Relaxed structures: In0.875Ga0.125As/In0.8125Al0.1875As0.875P0.125 on InAs0.375P0.625(001)

Each layer is strained to the substrate's lattice, and an alloy is one quasirandom cell.

Bulk In0.875Ga0.125As, strained in its (001) plane (16 As, 2 Ga and 14 In atoms), relaxed in r2SCAN+rVV10:
32
Lattice="8.4287 0 0 0 8.4287 0 0 0 12.2199" pbc="T T T"
Ga 4.237 4.235 0.732
In 8.415 4.235 0.736
In 4.231 8.41 0.734
In 8.411 8.404 0.735
As 2.209 4.229 2.17
As 6.225 4.215 2.199
As 6.321 0.001 2.291
As 2.106 8.421 2.263
In 2.126 2.132 3.788
In 6.304 2.131 3.795
In 2.124 6.301 3.783
In 6.303 6.299 3.789
As 8.419 2.117 5.346
As 4.213 6.321 5.346
As 8.428 6.311 5.318
As 4.224 2.108 5.375
In 4.236 4.232 6.904
In 8.404 4.231 6.897
In 4.234 8.411 6.909
In 8.404 8.41 6.903
As 2.114 0.001 8.43
As 2.105 4.213 8.401
As 6.321 4.312 8.494
As 6.307 8.328 8.521
In 2.131 2.125 9.958
In 6.3 2.122 9.956
In 2.127 6.304 9.958
Ga 6.304 6.302 9.96
As 8.332 6.319 11.368
As 0.002 2.105 11.456
As 4.217 2.206 11.545
As 4.31 6.228 11.455

Bulk In0.8125Al0.1875As0.875P0.125, strained in its (001) plane (3 Al, 14 As, 13 In and 2 P atoms), relaxed in r2SCAN+rVV10:
32
Lattice="8.4287 0 0 0 8.4287 0 0 0 11.9916" pbc="T T T"
In 0.01 4.268 0.767
In 4.205 4.275 0.78
In 0.016 8.376 0.776
In 4.198 8.368 0.789
As 6.33 4.335 2.327
As 6.33 8.31 2.327
As 2.099 4.324 2.353
As 2.099 8.318 2.354
In 6.324 2.109 3.746
In 2.105 2.101 3.759
Al 2.057 6.327 3.792
Al 6.372 6.323 3.78
As 4.219 6.332 5.072
P 8.424 6.332 5.082
As 0.003 2.1 5.289
As 4.211 2.098 5.286
In 0.019 4.313 6.68
In 4.194 4.279 6.715
In 8.408 8.332 6.717
In 4.236 8.364 6.753
As 6.331 4.226 8.209
P 6.331 8.408 8.204
As 2.098 4.331 8.295
As 2.099 8.315 8.291
In 2.103 2.107 9.736
In 6.328 2.06 9.698
Al 2.106 6.326 9.733
In 6.321 6.36 9.706
As 0.093 6.328 11.14
As 4.12 6.328 11.141
As 4.226 2.101 11.286
As 8.418 2.101 11.283

A superlattice of the two layers (5 Al, 45 As, 3 Ga, 40 In and 3 P atoms), relaxed in r2SCAN:
96
Lattice="8.4287 0 0 0 8.4287 0 0 0 36.3161" pbc="T T T"
In -0.001 4.29 0.685
Ga 4.215 4.256 0.725
In 0.001 8.341 0.675
In 4.212 8.38 0.715
As 2.194 4.234 2.162
As 6.234 4.245 2.153
As 2.093 8.413 2.247
As 6.333 8.402 2.234
In 6.317 2.128 3.723
In 2.112 2.129 3.765
In 2.122 6.302 3.776
In 6.304 6.302 3.775
As 4.238 2.107 5.322
As 8.406 2.115 5.318
As 4.215 6.322 5.33
As 8.426 6.311 5.306
In 4.24 4.223 6.875
In 8.402 4.227 6.876
In 4.238 8.42 6.881
In 8.402 8.413 6.884
As 2.117 0.004 8.406
As 2.108 4.212 8.378
As 6.32 4.31 8.475
As 6.307 8.329 8.502
In 2.132 2.125 9.939
In 6.304 2.121 9.936
In 2.127 6.306 9.937
Ga 6.306 6.301 9.944
As 0.003 2.103 11.439
As 4.312 6.231 11.441
As 8.333 6.321 11.359
As 4.22 2.203 11.522
Ga 4.242 4.23 12.929
In 8.412 4.228 12.944
In 4.237 8.415 12.942
In 8.407 8.411 12.95
As 2.216 4.225 14.365
As 6.221 4.2 14.41
As 2.112 0 14.468
As 6.318 0.018 14.517
In 2.14 2.139 15.995
In 6.292 2.139 16.05
In 2.132 6.298 15.972
In 6.299 6.294 15.984
As 0.004 6.293 17.491
As 4.212 6.316 17.546
As 0.016 2.134 17.559
As 4.2 2.118 17.637
In 0.006 4.247 19.115
In 0 8.396 19.058
In 4.216 8.385 19.135
In 4.209 4.264 19.156
As 2.091 4.326 20.703
As 6.338 4.32 20.691
As 2.083 8.317 20.659
As 6.347 8.33 20.668
In 2.101 2.091 22.092
In 6.328 2.106 22.116
Al 2.049 6.338 22.125
Al 6.379 6.33 22.115
As 4.218 6.339 23.405
P 8.425 6.338 23.427
As 0.013 2.099 23.642
As 4.201 2.098 23.634
In 0.021 4.316 25.028
In 4.191 4.286 25.058
In 8.41 8.334 25.067
In 4.234 8.363 25.098
P 6.33 8.408 26.548
As 6.33 4.228 26.557
As 2.096 4.333 26.649
As 2.099 8.315 26.639
In 6.329 2.056 28.048
In 2.099 2.104 28.089
Al 2.101 6.331 28.083
In 6.325 6.364 28.056
As 0.094 6.344 29.502
As 4.118 6.334 29.48
As 4.226 2.094 29.635
As 8.416 2.085 29.647
In 0.007 4.268 31.096
In 4.205 4.279 31.101
In 4.194 8.362 31.134
In 0.02 8.372 31.168
As 6.324 4.345 32.647
As 2.101 4.327 32.668
As 2.124 8.315 32.741
As 6.304 8.298 32.699
In 2.132 2.133 34.108
In 6.295 2.128 34.069
Al 2.073 6.291 34.149
Al 6.353 6.297 34.145
P -0.001 6.31 35.407
As 4.212 6.215 35.497
As 8.417 2.105 35.574
As 4.223 2.208 35.672
